Relaxed crystal structures

Ca3Mg2Au2P4 (P-3m1), relaxed in r2SCAN+rVV10:
{"group": "P-3m1", "cell": {"a": 4.242, "c": 14.786}, "sites": [["Ca", "1a", 0, 0, 0], ["Ca", "2c", 0, 0, 0.2656], ["Mg", "2d", "1/3", "2/3", 0.4366], ["Au", "2d", "1/3", "2/3", 0.8678], ["P", "2d", "1/3", "2/3", 0.1341], ["P", "2d", "1/3", "2/3", 0.6155]]}

KNa2MgP (P4/nmm), relaxed in r2SCAN+rVV10:
{"group": "P4/nmm", "origin": 2, "cell": {"a": 4.444, "c": 15.092}, "sites": [["Mg", "2a", 0.75, 0.25, 0], ["P", "2c", 0.25, 0.25, 0.0929], ["K", "2c", 0.25, 0.25, 0.8227], ["Na", "2c", 0.25, 0.25, 0.3068], ["Na", "2c", 0.25, 0.25, 0.5563]]}

CsNa2MgP (P4/nmm), relaxed in r2SCAN+rVV10:
{"group": "P4/nmm", "origin": 2, "cell": {"a": 4.476, "c": 17.34}, "sites": [["Mg", "2a", 0.75, 0.25, 0], ["P", "2c", 0.25, 0.25, 0.0794], ["Cs", "2c", 0.25, 0.25, 0.8241], ["Na", "2c", 0.25, 0.25, 0.3392], ["Na", "2c", 0.25, 0.25, 0.5527]]}

K2NaMgP (P4/nmm), relaxed in r2SCAN+rVV10:
{"group": "P4/nmm", "origin": 2, "cell": {"a": 4.464, "c": 17.587}, "sites": [["Mg", "2a", 0.75, 0.25, 0], ["P", "2c", 0.25, 0.25, 0.0796], ["K", "2c", 0.25, 0.25, 0.849], ["K", "2c", 0.25, 0.25, 0.298], ["Na", "2c", 0.25, 0.25, 0.5546]]}

KMg2InP (P4/nmm), relaxed in r2SCAN+rVV10:
{"group": "P4/nmm", "origin": 2, "cell": {"a": 4.353, "c": 12.496}, "sites": [["Mg", "4f", 0.75, 0.25, 0.1887], ["In", "2c", 0.25, 0.25, -0.0167], ["P", "2c", 0.25, 0.25, 0.3088], ["K", "2c", 0.25, 0.25, 0.5859]]}

Na2BaMgP (P4/nmm), relaxed in r2SCAN+rVV10:
{"group": "P4/nmm", "origin": 2, "cell": {"a": 4.255, "c": 18.021}, "sites": [["Mg", "2a", 0.75, 0.25, 0], ["P", "2c", 0.25, 0.25, 0.0824], ["Ba", "2c", 0.25, 0.25, 0.8283], ["Na", "2c", 0.25, 0.25, 0.3361], ["Na", "2c", 0.25, 0.25, 0.5595]]}

K2Na3Mg2P2 (I4/mmm), relaxed in r2SCAN+rVV10:
{"group": "I4/mmm", "cell": {"a": 4.411, "c": 27.642}, "sites": [["Mg", "4d", 0, 0.5, 0.25], ["P", "4e", 0, 0, 0.3014], ["K", "4e", 0, 0, 0.1528], ["Na", "4e", 0, 0, 0.4228], ["Na", "2a", 0, 0, 0]]}

KNaMgP (P4/nmm), relaxed in r2SCAN+rVV10:
{"group": "P4/nmm", "origin": 2, "cell": {"a": 4.447, "c": 11.249}, "sites": [["Mg", "2a", 0.75, 0.25, 0], ["P", "2c", 0.25, 0.25, 0.1245], ["K", "2c", 0.25, 0.25, 0.7613], ["Na", "2c", 0.25, 0.25, 0.4048]]}

KNa2MgP (P4/nmm), relaxed in r2SCAN:
{"group": "P4/nmm", "origin": 2, "cell": {"a": 4.461, "c": 15.183}, "sites": [["Mg", "2a", 0.75, 0.25, 0], ["P", "2c", 0.25, 0.25, 0.0922], ["K", "2c", 0.25, 0.25, 0.8233], ["Na", "2c", 0.25, 0.25, 0.3071], ["Na", "2c", 0.25, 0.25, 0.5563]]}

K2MgP (P4/nmm), relaxed in r2SCAN+rVV10:
{"group": "P4/nmm", "origin": 2, "cell": {"a": 4.454, "c": 14.131}, "sites": [["Mg", "2a", 0.75, 0.25, 0], ["P", "2c", 0.25, 0.25, 0.0994], ["K", "2c", 0.25, 0.25, 0.8118], ["K", "2c", 0.25, 0.25, 0.3811]]}

Mg2PtP (P63/mmc), relaxed in PBEsol:
{"group": "P6_3/mmc", "cell": {"a": 4.264, "c": 8.52}, "sites": [["Mg", "4f", "1/3", "2/3", 0.5849], ["Pt", "2c", "1/3", "2/3", 0.25], ["P", "2b", 0, 0, 0.25]]}

KMgHg2P (P4/nmm), relaxed in r2SCAN+rVV10:
{"group": "P4/nmm", "origin": 2, "cell": {"a": 4.519, "c": 12.009}, "sites": [["Mg", "2a", 0.75, 0.25, 0], ["P", "2c", 0.25, 0.25, 0.1107], ["K", "2c", 0.25, 0.25, 0.7599], ["Hg", "2c", 0.25, 0.25, 0.3403], ["Hg", "2b", 0.75, 0.25, 0.5]]}
